Relaxed point defects in CaAu3Ga3 (P21/m)

Each is one defect in a periodic cell, named by the atoms that it adds and removes. Nearby atoms may have rearranged, and its site needn't be the most stable one. Unless it was free, the lattice is the bulk crystal's, which may come from another functional.

One interstitial H atom (Au18Ca6Ga18H), relaxed in r2SCAN with the lattice free:
43
Lattice="-6.9477 4.5339 -0.0695 4.2872 0.0221 8.5928 0.0448 13.6706 0.0126" pbc="T T T"
Au -5.263 7.94 0.38
Au -5.239 12.505 0.389
Au -5.222 17.044 0.358
Ga -0.915 12.542 0.617
Ga -0.977 3.44 0.712
Ga -0.94 7.979 0.714
Ga -3.784 5.693 1
Ga -3.763 10.23 1.027
Ga -3.751 14.776 1.023
Ca 0.321 1.129 2.492
Ca 0.314 5.702 2.494
Ca 0.312 10.285 2.517
Ga -4.102 17.084 2.747
Ga -4.242 7.989 2.824
Ga -4.287 12.531 2.835
Au -1.698 12.567 3.084
Au -1.548 3.396 3.217
Au -1.574 7.98 3.207
H 0.081 12.55 3.369
Au -3.438 5.7 3.715
Au -3.375 10.256 3.74
Au -3.43 14.815 3.765
Au 0.806 3.458 4.779
Au 0.802 7.947 4.778
Au 0.93 12.544 4.944
Au -1.057 5.699 5.289
Au -1.015 10.174 5.348
Au -1.02 14.89 5.316
Ga 1.62 1.207 5.697
Ga 1.652 5.705 5.691
Ga 1.646 10.199 5.718
Ca -2.937 7.966 6.029
Ca -2.869 12.52 6.013
Ca -2.934 17.104 6.003
Ga 1.161 3.461 7.493
Ga 1.163 7.985 7.495
Ga 1.195 12.553 7.548
Ga -1.655 5.682 7.797
Ga -1.654 10.254 7.836
Ga -1.64 14.797 7.813
Au 2.634 1.204 8.127
Au 2.645 5.744 8.135
Au 2.654 10.254 8.143

One interstitial Be atom (Au30BeCa10Ga30), relaxed in r2SCAN with the lattice free:
71
Lattice="-4.4413 -4.4939 -8.5745 7.1258 -8.9536 0.0932 -7.1409 -13.4276 -0.1479" pbc="T T T"
Au -9.861 -19.064 -8.265
Au -2.759 -23.511 -8.156
Au -2.77 -19.006 -8.189
Au -2.617 -14.609 -8.161
Au -2.723 -10.2 -8.188
Ga -5.355 -14.581 -7.95
Ga -5.427 -23.507 -7.907
Ga -5.454 -19.101 -7.908
Ga -5.379 -10.143 -7.89
Ga -8.38 -16.815 -7.658
Ga 1.77 -14.586 -7.743
Ga -1.259 -21.256 -7.577
Ga -1.258 -7.879 -7.551
Ga -1.207 -16.877 -7.541
Ga -1.187 -12.35 -7.548
Ca -4.033 -21.345 -6.091
Ca -4.151 -16.854 -6.134
Ca -4.059 -12.355 -6.111
Ca -4.122 -7.848 -6.077
Ca 3.027 -12.293 -5.965
Ga -8.739 -14.611 -5.854
Ga -1.753 -19.056 -5.702
Ga -1.712 -14.629 -5.706
Ga -1.722 -10.101 -5.745
Ga -1.786 -5.583 -5.618
Au -6.035 -14.564 -5.476
Au -6.034 -19.217 -5.403
Au -6.036 -10.097 -5.418
Au 1.03 -14.49 -5.284
Au 1.056 -10.072 -5.291
Au -7.766 -16.868 -5.018
Au -0.745 -21.278 -4.911
Au -0.762 -16.848 -4.862
Au -0.881 -12.352 -4.86
Au -0.884 -7.837 -4.881
Au -3.714 -19.129 -3.792
Au -3.685 -14.616 -3.843
Au -3.694 -10.059 -3.784
Au 3.724 -10.136 -3.669
Au 3.294 -14.435 -3.612
Au -5.531 -12.338 -3.364
Au -5.487 -16.857 -3.334
Au 1.577 -16.784 -3.231
Au 1.517 -12.089 -3.222
Au 1.568 -8.091 -3.227
Ga -2.641 -21.279 -2.976
Ga -2.745 -16.858 -3.012
Ga -2.841 -7.746 -2.964
Ga -2.53 -3.438 -2.973
Ga -2.856 -12.365 -2.942
Ca -7.378 -14.588 -2.678
Ca -0.72 -10.071 -2.661
Ca -0.365 -14.534 -2.559
Ca -0.328 -19.042 -2.546
Ca -0.27 -5.693 -2.522
Be 2.056 -10.099 -2
Ga -3.224 -19.077 -1.149
Ga -3.245 -14.585 -1.137
Ga -3.3 -10.088 -1.086
Ga -3.22 -5.598 -1.081
Ga -6.151 -12.315 -0.858
Ga 4.154 -10.115 -0.875
Ga 0.853 -12.256 -0.754
Ga 0.874 -7.966 -0.75
Ga 0.904 -16.777 -0.738
Ga 0.983 -3.417 -0.707
Au -1.773 -16.818 -0.551
Au -1.77 -12.338 -0.504
Au -1.767 -7.856 -0.515
Au -1.668 -3.423 -0.468
Au 5.464 -7.831 -0.364

One interstitial O atom (Au30Ca10Ga30O), relaxed in r2SCAN with the lattice free:
71
Lattice="-4.0372 -4.5927 -8.82 6.6628 -9.1792 0.0225 -6.7087 -13.8074 0.0167" pbc="T T T"
Ga -5.806 -24.118 -8.563
Au -2.406 -24.143 -8.468
Au -2.546 -19.568 -8.484
Au -9.131 -19.574 -8.388
Au -2.449 -14.907 -8.371
Au -2.122 -10.381 -8.156
Ga -4.933 -10.374 -8.06
Ga -5.17 -19.448 -7.987
Ga 1.568 -15.013 -8.029
Ga -5.147 -14.901 -7.985
Ga -7.693 -12.679 -7.65
Ga -0.959 -17.163 -7.647
Ga -0.859 -12.753 -7.592
Ga -0.878 -7.982 -7.609
Ga -7.701 -17.252 -7.545
O -4.675 -24.115 -7.079
Ca -4.044 -22.089 -6.377
Ca 2.616 -12.335 -6.376
Ga -1.426 -19.528 -6.155
Ca -3.861 -17.198 -6.233
Ca -3.76 -12.63 -6.237
Ca -3.771 -8.061 -6.248
Ga -8.111 -14.948 -5.964
Ga -1.543 -5.654 -5.897
Ga -1.551 -14.924 -5.849
Ga -1.523 -10.309 -5.639
Au 1.097 -14.916 -5.506
Au -5.569 -10.358 -5.543
Au -5.568 -19.564 -5.427
Au -5.584 -14.868 -5.448
Au -0.756 -17.246 -4.976
Au -0.734 -7.941 -4.952
Au -0.841 -21.775 -4.912
Au -7.347 -17.224 -4.854
Au -0.683 -12.651 -4.917
Au 0.964 -10.242 -4.804
Au -2.999 -19.59 -4.177
Au -3.304 -15.032 -3.861
Au 3.634 -10.339 -3.921
Au -3.305 -5.718 -3.917
Au -3.381 -10.379 -3.807
Au 1.527 -17.213 -3.381
Au -5.129 -12.708 -3.388
Au -5.035 -17.489 -3.208
Au 1.615 -12.577 -3.249
Au 1.609 -7.9 -3.234
Ga -2.464 -21.865 -2.894
Ga -2.418 -17.29 -2.95
Ga -2.498 -12.666 -2.936
Ga 4.209 -12.651 -2.904
Ga -2.554 -8.051 -2.94
Ca -0.201 -19.568 -2.57
Ca -0.195 -14.89 -2.557
Ca -0.383 -5.764 -2.59
Ca -6.77 -15.084 -2.514
Ca -0.241 -10.289 -2.299
Ga -3.96 -19.633 -1.788
Ga 3.569 -14.943 -1.162
Ga -3.108 -14.839 -1.224
Ga 3.578 -10.437 -1.232
Ga -3.036 -10.302 -1.186
Ga 1.046 -17.262 -0.845
Ga -5.573 -12.682 -0.822
Ga 1.031 -12.633 -0.722
Ga 1.05 -7.971 -0.658
Ga 1.102 -3.556 -0.657
Au -1.594 -17.058 -0.501
Au 5.15 -8.204 -0.493
Au -1.66 -12.577 -0.38
Au -1.606 -8.008 -0.416
Au -1.541 -3.547 -0.424

One interstitial He atom (Au30Ca10Ga30He), relaxed in r2SCAN with the lattice free:
71
Lattice="-4.4274 -4.5032 -8.5681 7.1605 -8.9687 0.0689 -7.1365 -13.4353 -0.1401" pbc="T T T"
Au -2.641 -23.571 -8.326
Au -9.817 -19.115 -8.299
Au -2.725 -19.039 -8.171
Au -2.718 -14.567 -8.158
Au -2.695 -10.094 -8.165
Ga -5.36 -14.583 -7.955
Ga -5.271 -23.507 -7.898
Ga -5.402 -19.057 -7.884
Ga -5.375 -10.149 -7.906
Ga 1.895 -14.585 -7.755
Ga -8.352 -16.922 -7.718
Ga -1.214 -21.175 -7.614
Ga -1.196 -16.836 -7.56
Ga -1.194 -12.3 -7.557
Ga -1.217 -7.895 -7.545
Ga -8.036 -14.543 -6.403
Ca -4.067 -21.262 -6.073
Ca -4.012 -16.881 -6.107
Ca -3.998 -12.333 -6.101
Ca -4.158 -7.891 -6.082
Ca 3.106 -12.304 -5.983
Ga -1.688 -19.071 -5.694
Ga -1.637 -14.615 -5.72
Ga -1.785 -10.085 -5.676
Ga -1.702 -5.607 -5.696
He -3.18 -23.487 -5.388
Au -6.076 -19.019 -5.398
Au -5.765 -14.596 -5.387
Au -6.101 -10.228 -5.444
Au 1.11 -14.523 -5.307
Au 1.081 -10.073 -5.308
Au -8.11 -16.727 -4.977
Au -0.689 -16.852 -4.899
Au -0.832 -12.324 -4.895
Au -0.841 -7.86 -4.88
Au -0.923 -21.374 -4.849
Au -3.746 -10.096 -3.811
Au -3.677 -5.555 -3.757
Au -3.659 -19.076 -3.743
Au -3.541 -14.625 -3.745
Au -5.573 -16.815 -3.416
Au -5.545 -12.392 -3.394
Au 1.526 -12.383 -3.325
Au 1.484 -7.717 -3.279
Au 1.622 -16.81 -3.232
Ga -2.749 -21.372 -2.954
Ga -2.642 -16.873 -2.986
Ga -2.751 -12.324 -2.977
Ga -2.804 -7.836 -2.991
Ga 4.332 -12.201 -2.862
Au 2.897 -10.042 -2.81
Ca -7.524 -14.587 -2.716
Ca -0.31 -19.098 -2.586
Ca -0.37 -14.603 -2.569
Ca -0.392 -10.072 -2.6
Ca -0.487 -5.522 -2.578
Ga -3.172 -10.094 -1.163
Ga -3.168 -19.066 -1.098
Ga -3.182 -14.616 -1.113
Ga 3.892 -14.518 -1.036
Ga -6.193 -12.371 -0.895
Ga 0.935 -12.308 -0.777
Ga 0.938 -3.384 -0.778
Ga 0.926 -16.798 -0.749
Ga 0.903 -7.813 -0.749
Ga 4.116 -10.07 -0.607
Au -1.762 -7.827 -0.559
Au -1.712 -16.82 -0.489
Au -1.718 -12.341 -0.542
Au -1.711 -3.396 -0.464
Au 5.48 -7.79 -0.348

One interstitial Cl atom (Au30Ca10ClGa30), relaxed in r2SCAN with the lattice free:
71
Lattice="-4.4593 -4.4863 -8.604 7.2952 -9.0318 0.0931 -7.1858 -13.443 -0.1332" pbc="T T T"
Au -10.007 -18.79 -8.447
Au -2.827 -10.256 -8.328
Au -2.611 -23.513 -8.232
Au -2.732 -19.064 -8.187
Au -2.762 -14.57 -8.218
Ga -5.346 -19.114 -8.092
Ga -5.224 -23.544 -8.027
Ga -5.412 -14.608 -8.031
Ga -8.411 -16.72 -7.876
Ga 1.87 -14.528 -7.864
Ga -5.461 -10.09 -7.919
Au -1.634 -7.787 -7.736
Ga -1.122 -21.186 -7.621
Ga -1.323 -16.803 -7.633
Ga -1.221 -12.343 -7.644
Ga -6.594 -21.592 -6.804
Ga -8.352 -19.087 -6.278
Ga -8.386 -14.511 -6.153
Ca -4.018 -12.268 -6.172
Ca -4.238 -16.84 -6.09
Ca 3.183 -12.315 -5.999
Ca -3.676 -21.527 -5.94
Ga -1.769 -10.009 -5.86
Ca -4.204 -7.672 -5.936
Ga -1.681 -14.61 -5.789
Ga -1.615 -18.992 -5.749
Au -5.837 -19.396 -5.589
Au -5.921 -14.368 -5.536
Au 1.136 -14.399 -5.411
Au -6.057 -10.09 -5.43
Au 1.235 -10.141 -5.271
Au -8.575 -16.828 -5.123
Au -0.484 -16.787 -5.086
Au -0.897 -12.276 -4.99
Au -0.805 -21.276 -4.847
Au -1.183 -7.788 -4.647
Au -3.58 -19.064 -3.868
Au -3.571 -14.581 -3.908
Au -3.698 -10.064 -3.809
Au -5.588 -12.417 -3.427
Au 1.464 -12.244 -3.366
Ga -2.509 -16.821 -3.291
Au 3.07 -14.533 -3.308
Au 1.527 -7.689 -3.271
Au 1.613 -16.983 -3.213
Au 3.176 -10.045 -3.184
Ga -2.794 -12.32 -3.001
Ga -2.701 -21.34 -2.941
Cl -6.026 -16.753 -2.93
Ga -2.999 -7.704 -2.858
Ca -7.704 -14.566 -2.831
Ga 4.332 -12.327 -2.839
Ca -0.304 -14.596 -2.663
Ca -0.513 -5.494 -2.684
Ca -0.354 -19.127 -2.644
Ca -0.467 -10.042 -2.642
Ga -3.298 -19.055 -1.179
Ga -3.262 -14.621 -1.206
Ga -3.279 -10.076 -1.163
Ga -6.354 -12.193 -0.994
Ga 4.026 -14.584 -0.868
Au -1.737 -16.867 -0.801
Ga 0.937 -12.325 -0.808
Ga 4.054 -10.072 -0.774
Ga 0.834 -7.921 -0.841
Ga 0.958 -16.823 -0.74
Au -1.72 -12.37 -0.582
Au -1.796 -7.858 -0.517
Au 5.394 -12.348 -0.357
Au 5.473 -7.783 -0.374
Ga 0.632 -3.336 -0.411
